Relaxed structures: amorphous Hf81Sr10Y9 oxide

A learned potential made each cell by melting and quenching, and DFT then relaxed it at 0 K.

A cell of the glass, with its volume free (Hf28O65Sr3Y4), relaxed in r2SCAN+rVV10:
100
Lattice="11.1083 0 0 0 11.1083 0 0 0 11.1083" pbc="T T T"
Hf 0.126 5.188 0.027
O 4.6 7.362 0.143
O 9.881 6.792 0.322
O 7.062 0.95 0.424
O 7.391 3.806 0.577
O 5.743 9.876 0.79
Hf 9.673 8.743 0.871
Sr 1.57 10.481 0.874
O 1.816 4.357 1.003
O 6.947 6.319 1.023
O 3.483 2.228 1.336
Y 3.019 6.28 1.303
O 10.237 4.26 1.445
Y 5.189 0.881 1.49
Hf 6.027 8.086 1.469
O 10.46 10.526 1.576
O 2.49 8.397 2.097
O 7.96 8.533 2.085
Hf 6.621 4.717 2.187
O 4.644 5.344 2.686
O 10.446 8.249 2.753
O 5.797 2.709 2.899
O 1.35 5.887 2.978
Hf 11.006 4.472 3.199
O 5.138 8.228 3.23
Y 3.457 3.394 3.324
O 4.253 0.128 3.436
O 8.896 1.105 3.389
O 8.045 4.032 3.418
Hf 1.084 7.74 3.644
Hf 10.257 10.78 3.564
O 1.318 3.091 3.694
Hf 3.476 9.396 3.684
Hf 8.704 7.806 3.838
O 1.391 9.907 3.803
O 6.978 6.32 3.907
Hf 7.435 2.177 4.033
O 9.811 6.044 3.958
Hf 4.909 6.535 4.644
O 3.092 7.495 4.572
O 9.058 9.641 4.58
O 10.254 3.584 4.878
O 6.508 0.698 5.048
O 10.97 0.712 5.175
O 4.15 4.763 5.238
Hf 8.505 5.012 5.217
O 3.103 2.142 5.287
O 0.355 7.886 5.451
Hf 4.613 0.738 5.566
Hf 0.723 2.459 5.588
O 3.612 9.932 5.668
O 7.732 3.108 5.876
O 8.538 7.341 5.859
O 5.42 7.759 6.305
Sr 1.142 10.193 6.361
O 7.017 5.562 6.577
Sr 8.543 0.641 6.694
O 5.222 2.461 6.667
O 1.574 4.045 6.687
O 9.825 5.241 6.785
Hf 3.525 3.605 6.888
Hf 10.337 7.181 6.898
Hf 6.508 3.858 7.425
O 4.669 0.001 7.504
O 1.741 1.207 7.468
O 10.577 2.595 7.453
Hf 7.188 7.648 7.496
Hf 4.258 9.033 7.492
O 8.112 9.505 7.53
O 4.749 4.834 7.945
O 0.064 8.738 7.907
Hf 0.047 4.447 8.052
O 0.742 6.369 8.146
O 10.325 0.009 8.288
O 3.363 7.378 8.458
O 8.998 7.358 8.555
O 2.576 9.748 8.625
O 5.82 9.018 8.717
Hf 3.276 0.697 8.83
O 3.513 2.71 8.849
Hf 9.528 9.422 8.94
O 7.453 0.893 8.987
Hf 0.197 1.538 9.056
O 7.512 3.715 9.066
O 6.538 6.506 9.106
Hf 1.454 7.964 9.205
Hf 4.631 6.232 9.525
O 1.057 3.64 9.694
O 9.954 4.761 9.656
Hf 6.472 10.607 10.043
O 4.633 0.424 10.318
O 1.828 1.112 10.288
O 9.94 1.853 10.429
Hf 8.045 2.272 10.44
Y 8.129 5.678 10.359
O 0.05 9.068 10.455
O 8.287 9.457 10.565
O 4.01 4.782 10.728
Hf 2.787 3.17 10.792
O 1.563 6.716 10.771

A cell of the glass, with its volume free (Hf29O65Sr4Y2), relaxed in r2SCAN+rVV10:
100
Lattice="11.0338 0 0 0 11.0338 0 0 0 11.0338" pbc="T T T"
O 11.011 9.325 0.005
Sr 8.048 9.07 0.137
O 2.919 10.296 0.169
Hf 4.853 3.59 0.261
O 6.173 5.172 0.317
O 3.583 5.265 0.338
Hf 5.02 6.931 0.345
O 5.446 9.101 0.337
O 8.454 0.716 0.837
O 1.04 1.108 0.874
O 8.509 6.648 0.87
Hf 1.875 8.699 0.89
O 5.26 0.459 1.222
Hf 2.954 1.135 1.394
O 0.055 3.674 1.386
O 3.496 7.792 1.614
O 6.216 2.956 1.784
O 3.648 2.983 1.954
Sr 1.961 5.142 2.128
Hf 5.032 9.556 2.298
Hf 7.033 1.054 2.36
Y 10.576 1.782 2.43
O 5.877 7.307 2.437
Hf 7.938 6.334 2.731
O 1.227 9.106 2.677
O 3.602 10.938 2.838
O 6.772 10.15 2.954
O 8.633 1.58 3.339
O 9.602 5.347 3.263
Hf 5.19 3.527 3.411
O 4.008 5.168 3.458
O 1.446 0.921 3.552
O 8.457 7.892 3.74
O 6.79 4.941 3.886
O 5.886 1.669 3.994
O 3.921 8.877 4.006
Hf 4.599 6.995 4.146
Hf 2.24 10.041 4.069
O 1.518 4.108 4.41
O 10.661 2.546 4.626
Hf 10.523 4.544 4.735
O 3.794 2.905 4.917
O 2.602 6.675 4.982
Hf 1.534 2.052 5.256
O 5.997 7.816 5.295
Hf 7.777 8.56 5.498
O 3.167 0.328 5.74
Sr 8.546 1.846 5.678
Hf 3.062 4.763 5.69
O 1.247 9.323 5.738
Hf 4.988 1.369 5.773
O 4.996 5.529 5.843
Hf 7.004 5.108 5.94
O 8.895 10.308 5.958
O 9.039 4.365 6.139
O 0.237 5.814 6.081
O 6.385 3.159 6.168
O 6.475 0.234 6.325
O 8.23 6.737 6.285
O 0.482 0.785 6.442
Hf 1.599 7.379 6.622
O 2.134 3.208 6.884
Hf 10.643 10.09 6.874
O 10.488 8.043 7.141
O 3.202 8.428 7.147
O 2.883 5.759 7.473
Hf 9.779 6.082 7.451
O 7.23 8.854 7.508
Hf 2.769 10.319 7.512
O 4.537 2.009 7.667
Sr 5.295 7.476 7.864
Hf 7.591 10.689 7.903
O 6.948 5.052 8.133
O 7.762 1.875 8.196
Hf 6.088 3.207 8.251
O 0.849 6.554 8.482
O 1.062 9.537 8.492
O 4.464 10.318 8.489
O 9.584 10.502 8.62
O 2.075 0.864 8.709
Hf 2.851 2.671 8.71
O 9.714 4.925 9.092
O 4.321 4.103 9.196
O 9.158 7.3 9.303
Hf 2.561 5.82 9.521
Hf 10.97 8.049 9.471
O 1.549 3.932 9.744
O 3.813 7.317 9.792
O 6.905 10.919 9.8
O 10.2 1.973 9.866
Y 0.444 0.208 10.006
O 6.571 7.25 10.034
O 6.247 2.566 10.153
Hf 7.889 5.729 10.204
Hf 8.154 1.849 10.252
Hf 4.91 10.808 10.358
Hf 10.634 3.769 10.494
O 3.751 1.798 10.579
O 8.553 3.726 10.912
O 1.233 7.005 10.883

A cell of the glass, with its volume free (Hf28O65Sr3Y4), relaxed in r2SCAN+rVV10:
100
Lattice="11.0327 0 0 0 11.0327 0 0 0 11.0327" pbc="T T T"
O 7.54 2.167 0.092
Hf 1.359 6.969 0.257
O 1.709 4.959 0.61
O 2.814 10.897 0.555
O 9.687 10.996 0.726
O 5.802 9.645 0.938
Hf 3.077 1.716 1.064
Hf 8.647 6.402 1.181
O 5.051 1.503 1.328
Hf 0.274 3.816 1.42
O 6.73 7.16 1.435
O 9.675 2.369 1.625
O 7.323 4.808 1.628
O 1.114 1.918 1.652
Hf 7.693 2.839 2.092
O 9.902 5.043 2.185
O 1.354 7.308 2.249
Sr 3.453 9.183 2.192
Hf 10.825 0.481 2.366
O 0.925 9.919 2.429
O 9.21 7.715 2.644
O 3.972 5.775 2.67
Sr 7.355 9.473 2.76
O 7.17 1.077 2.926
Hf 5.871 5.907 2.863
O 3.214 1.895 3.246
O 5.995 3.492 3.29
O 1.083 4.116 3.345
Hf 10.947 8.35 3.306
Hf 5.245 1.443 3.472
O 5.512 7.838 3.549
O 9.675 10.309 3.627
O 8.553 3.446 3.903
O 5.059 10.51 3.898
Y 2.429 6.07 4.147
Hf 10.194 4.639 4.199
O 0.367 1.194 4.275
O 0.016 6.487 4.403
O 2.773 8.447 4.502
Hf 1.863 2.654 4.628
O 6.585 5.719 4.816
Hf 4.797 8.868 5.043
Hf 6.916 3.72 5.145
O 3.101 4.195 5.233
O 0.001 8.875 5.341
O 5.409 2.252 5.431
Hf 10.391 10.886 5.467
O 0.164 3.553 5.609
O 9.176 5.135 5.882
O 4.231 6.968 6.136
O 6.388 8.523 6.237
Hf 1.999 8.963 6.315
O 3.757 10.091 6.371
O 8.665 10.498 6.419
O 2.611 1.893 6.471
O 8.085 2.778 6.478
Y 10.35 6.951 6.47
O 1.576 6.927 6.569
O 0.962 10.64 6.703
Hf 4.127 3.297 6.797
Hf 6.131 6.468 6.771
O 10.204 1.415 6.95
O 5.916 4.444 6.971
Hf 9.941 3.694 7.237
O 7.981 7.039 7.525
Hf 8.203 1.14 7.584
O 6.507 11.016 7.634
Hf 7.681 9.155 7.661
Hf 4.478 0.247 7.845
Hf 1.046 1.225 7.939
Hf 3.152 6.578 7.954
O 0.743 3.198 8.148
O 3.208 4.514 8.144
O 10.248 5.509 8.209
O 2.66 8.57 8.225
O 4.95 2.139 8.31
O 9.727 8.646 8.338
O 5.126 6.649 8.614
O 2.614 0.314 8.746
O 8.812 2.777 8.843
O 8.513 0.174 9.405
O 1.824 6.2 9.434
Hf 9.201 6.82 9.361
O 7.012 8.991 9.445
O 4.675 10.192 9.51
O 0.012 0.593 9.568
Sr 6.475 3.91 9.566
Hf 1.713 4.156 9.657
Hf 2.66 9.704 9.984
O 7.703 5.948 10.228
Hf 10.009 9.773 10.154
O 2.924 2.838 10.482
O 10.944 3.327 10.532
O 0.788 8.885 10.467
Hf 9.543 1.808 10.556
Y 5.693 7.86 10.643
Y 6.313 0.135 10.718
O 10.449 6.279 10.952
O 3.296 8.014 11.023
O 9.027 8.252 10.966

A cell of the glass, with its volume free (Hf29O65Sr4Y2), relaxed in r2SCAN+rVV10:
100
Lattice="10.9752 0 0 0 10.9752 0 0 0 10.9752" pbc="T T T"
O 0.588 7.442 0.342
O 6.386 1.718 0.44
O 5.959 4.41 0.39
O 7.477 7.64 0.363
O 3.657 3.764 0.466
O 7.078 10.242 0.489
O 1.421 1.338 0.657
O 9.098 2.574 0.661
O 3.901 1.16 0.911
Hf 7.405 5.684 1.179
O 1.498 9.639 1.248
O 4.589 9.739 1.332
O 1.791 5.471 1.395
Hf 3.798 5.679 1.496
O 9.373 6.075 1.544
Hf 6.217 8.676 1.831
Sr 10.912 3.923 1.884
O 5.677 6.634 1.864
Hf 2.558 0.099 2.114
Y 5.158 2.77 2.051
Sr 8.367 0.756 2.267
Y 1.161 7.804 2.532
O 7.089 4.608 2.867
O 3.162 7.019 2.901
O 7.421 9.652 3.004
O 4.314 4.62 3.213
O 1.209 0.831 3.545
O 4.004 1.296 3.498
O 6.683 2.075 3.639
O 2.471 9.566 3.654
O 5.472 8.122 3.785
O 9.816 3.052 3.894
O 1.763 3.659 3.921
O 0.309 5.836 3.917
O 10.657 8.77 3.863
Hf 5.883 5.991 4.103
O 7.716 7.121 4.117
Hf 2.561 5.545 4.339
Hf 7.922 3.623 4.525
Hf 9.669 7.073 4.744
Hf 2.488 1.939 4.799
Hf 3.738 8.463 4.832
Hf 7.058 9.062 4.95
Hf 0.587 10.303 4.904
Hf 5.63 0.97 5.042
O 1.915 7.45 5.036
O 5.009 10.116 5.115
O 7.533 0.065 5.227
O 4.222 6.373 5.244
Hf 10.951 4.087 5.275
O 9.166 5.154 5.29
O 6.555 4.78 5.492
O 2.271 0.193 5.904
O 8.843 8.634 5.89
O 4.234 2.291 5.965
O 10.154 0.183 6.078
O 1.233 2.627 6.185
O 8.257 2.712 6.245
O 1.739 5.137 6.159
O 10.522 6.98 6.624
O 6.163 8.211 6.574
O 0.837 9.24 6.665
Hf 8.385 0.889 6.947
Hf 1.539 7.148 7.041
O 3.322 8.412 7.025
O 6.249 0.985 7.079
O 10.608 4.07 7.401
Hf 9.947 8.861 7.589
Sr 8.355 5.162 7.697
Hf 5.033 2.32 7.846
Hf 1.529 3.794 7.857
Hf 1.838 10.749 7.869
Hf 5.019 8.117 8.062
O 8.43 10.169 8.222
O 2.195 5.781 8.436
O 1.808 1.685 8.577
O 3.628 3.629 8.64
O 5.601 6.343 8.613
O 6.25 3.6 8.762
O 0.604 7.916 8.823
O 0.072 10.519 8.815
O 8.405 1.924 8.904
O 8.712 7.617 8.853
O 4.389 1.166 9.336
O 5.753 9.456 9.389
O 2.593 9.894 9.48
Hf 4.842 4.893 9.671
O 10.597 5.523 9.803
Sr 10.59 1.771 9.86
Hf 7.82 9.206 9.873
O 1.338 3.719 10.027
O 8.143 5.052 10.347
Hf 1.486 5.81 10.328
Hf 2.787 2.229 10.436
Hf 7.61 3.001 10.38
Hf 0.811 9.286 10.355
O 3.662 6.355 10.575
Hf 9.618 6.926 10.682
O 9.712 9.186 10.727
Hf 5.272 0.022 10.837

A cell of the glass, with its volume free (Hf28O65Sr3Y4), relaxed in r2SCAN+rVV10:
100
Lattice="10.9306 0 0 0 10.9306 0 0 0 10.9306" pbc="T T T"
O 5.494 0.03 0.024
Hf 9.819 4.661 0.047
Hf 6.691 4.057 0.06
O 0.846 8.412 0.148
O 4.593 3.798 0.437
O 1.259 4.324 0.429
O 7.986 6.18 0.528
Hf 1.422 2.158 0.63
O 2.873 6.312 0.771
Y 2.88 8.503 1.042
O 8.94 0.408 1.066
O 7.2 9.166 1.087
Sr 9.673 8.241 1.152
O 8.276 3.932 1.337
Hf 6.947 0.366 1.388
O 3.432 1.49 1.403
O 6.157 2.212 1.41
O 10.385 5.901 1.561
O 6.078 6.955 1.968
Hf 1.374 5.605 2.122
O 0.822 2.122 2.516
Hf 4.632 3.176 2.464
Hf 7.703 5.603 2.539
O 1.972 10.137 2.548
O 3.001 4.312 2.69
O 4.387 9.084 2.7
O 1.962 7.404 2.84
O 5.982 4.571 2.912
Y 10.307 0.528 2.971
Hf 6.412 8.65 3.042
O 5.937 0.048 3.144
Hf 3.681 0.014 3.187
O 8.261 7.403 3.382
O 10.473 9.367 3.568
O 8.516 1.45 3.742
O 0.847 4.894 3.906
Sr 4.157 6.33 3.911
O 3.882 2.046 3.974
O 8.82 4.807 4.091
O 7.885 9.781 4.091
Hf 1.495 8.795 4.166
Y 1.58 2.844 4.444
O 0.051 7.367 4.791
O 0.4 0.795 4.949
O 5.781 7.926 4.854
Hf 9.224 8.409 4.944
O 6.576 2.598 4.973
Hf 8.591 3.05 5.016
O 2.883 10.378 4.958
Hf 7.008 0.417 5.091
Hf 10.473 5.448 5.329
O 2.607 7.655 5.427
O 10.588 3.221 5.549
Hf 4.776 2.816 5.874
O 4.309 4.792 5.89
O 5.172 0.717 6.001
O 8.452 1.264 6.328
O 2.819 2.247 6.42
O 9.174 6.832 6.383
O 7.14 9.705 6.595
O 9.696 9.665 6.628
Hf 10.513 0.553 6.699
O 0.966 5.333 6.695
Hf 5.731 8.213 6.804
Hf 3.248 0.244 6.85
O 8.534 4.174 6.851
Hf 2.278 6.769 7.153
O 6.694 6.417 7.393
O 4.246 9.507 7.445
O 4.246 7.047 7.516
O 1.344 -0.001 7.647
O 5.689 3.339 7.578
Hf 5.111 5.267 7.84
Y 7.706 2.474 8.141
Sr 1.005 3.446 8.125
Hf 8.679 5.868 8.106
O 1.368 8.062 8.207
O 10.098 1.783 8.318
Hf 8.296 9.469 8.333
O 3.038 5.146 8.56
O 4.199 0.819 8.722
O 6.388 8.785 8.915
O 7.932 0.353 9.171
O 10.358 5.36 9.173
O 8.436 7.597 9.278
Hf 4.685 9.815 9.438
O 10.011 9.899 9.386
O 8.115 4.282 9.544
Hf 1.078 9.523 9.489
O 6.322 2.473 9.87
O 5.649 5.622 9.914
O 2.695 2.734 10.018
Hf 9.739 0.867 10.148
O 2.876 9.95 10.226
Hf 4.527 1.779 10.472
Hf 3.108 4.825 10.503
Hf 6.556 7.497 10.729
O 4.706 8.207 10.721
O 0.709 0.468 10.766
O 10.388 2.701 10.842

A cell of the glass, with its volume free (Hf28O63Sr4Y2), relaxed in r2SCAN+rVV10:
97
Lattice="10.8534 0 0 0 10.8534 0 0 0 10.8534" pbc="T T T"
O 1.196 10.078 0.007
Hf 0.266 5.276 0.188
Sr 8.747 8.172 0.305
O 7.617 2.839 0.584
Y 4.763 8.611 0.555
O 4.221 3.282 0.739
O 9.998 1.47 0.756
O 4.177 10.813 1.095
O 2.627 8.312 1.219
Hf 7.752 4.712 1.333
Sr 7.306 0.452 1.483
O 1.86 1.399 1.478
O 9.888 4.228 1.468
O 6.569 8.477 1.633
O 3.872 5.956 1.871
Hf 2.337 10.19 1.908
Hf 3.841 1.886 1.959
O 1.133 5.328 2.01
O 8.486 6.54 2.31
O 6.132 4.415 2.634
Hf 2.242 6.971 2.684
O 8.661 9.538 2.962
Sr 10.587 1.697 3.104
O 5.538 1.789 3.142
O 0.266 7.24 3.181
O 0.803 10.148 3.204
Hf 10.246 5.297 3.255
O 8.495 4.219 3.356
Hf 7.288 7.902 3.385
O 3.267 0.411 3.494
Hf 4.593 5.148 3.635
O 8.198 1.394 3.667
O 3.407 3.202 3.735
O 3.02 8.654 3.839
Hf 10.245 8.838 3.997
Hf 7.058 3.075 4.074
O 5.521 7.003 4.148
O 0.15 3.763 4.38
O 2.649 5.786 4.386
O 6.425 9.584 4.422
Hf 4.387 1.476 4.883
O 1.58 1.562 4.945
O 8.73 7.818 4.933
Hf 1.825 10.416 5.143
Hf 8.018 10.819 5.079
O 5.456 4.138 5.206
Hf 4.713 8.705 5.186
O 10.097 10.529 5.169
Hf 1.931 3.443 5.319
O 6.361 1.422 5.582
O 10.646 5.852 5.645
O 0.78 8.501 5.594
O 8.023 3.565 5.777
O 3.824 10.545 5.802
Hf 1.646 6.726 6.187
O 3.486 7.581 6.417
O 8.886 1.294 6.521
O 3.684 2.561 6.481
Hf 9.734 4.163 6.559
O 2.633 4.912 6.865
O 5.668 8.911 6.984
O 8.396 9.731 6.997
O 1.33 10.83 7.037
O 0.681 3.353 7.084
Hf 4.71 4.459 7.125
Y 9.458 7.636 7.088
Hf 7.292 2.231 7.327
Hf 10.249 0.043 7.418
O 8.796 5.642 7.512
O 5.534 6.172 7.772
O 0.841 6.923 7.998
O 6.374 3.852 8.068
Sr 3.807 0.379 8.261
O 6.394 0.775 8.294
O 8.828 3.199 8.305
Hf 4.446 7.881 8.253
O 10.387 9.172 8.561
Hf 7.075 9.729 8.616
Hf 1.966 3.72 8.708
O 2.792 8.959 8.69
Hf 7.306 5.611 8.894
O 7.701 7.623 8.897
O 3.968 4.049 8.965
O 10.214 1.132 9.082
O 2.272 1.871 9.321
Hf 1.087 8.407 9.48
O 5.273 9.347 9.469
O 0.301 3.475 9.994
O 4.224 6.986 10.053
Hf 9.232 2.794 10.239
O 2.128 5.155 10.231
O 8.861 5.114 10.315
O 7.92 10.191 10.29
Hf 0.824 1.142 10.539
Hf 4.202 5.079 10.763
O 6.303 5.381 10.751
O 0.111 7.235 10.809
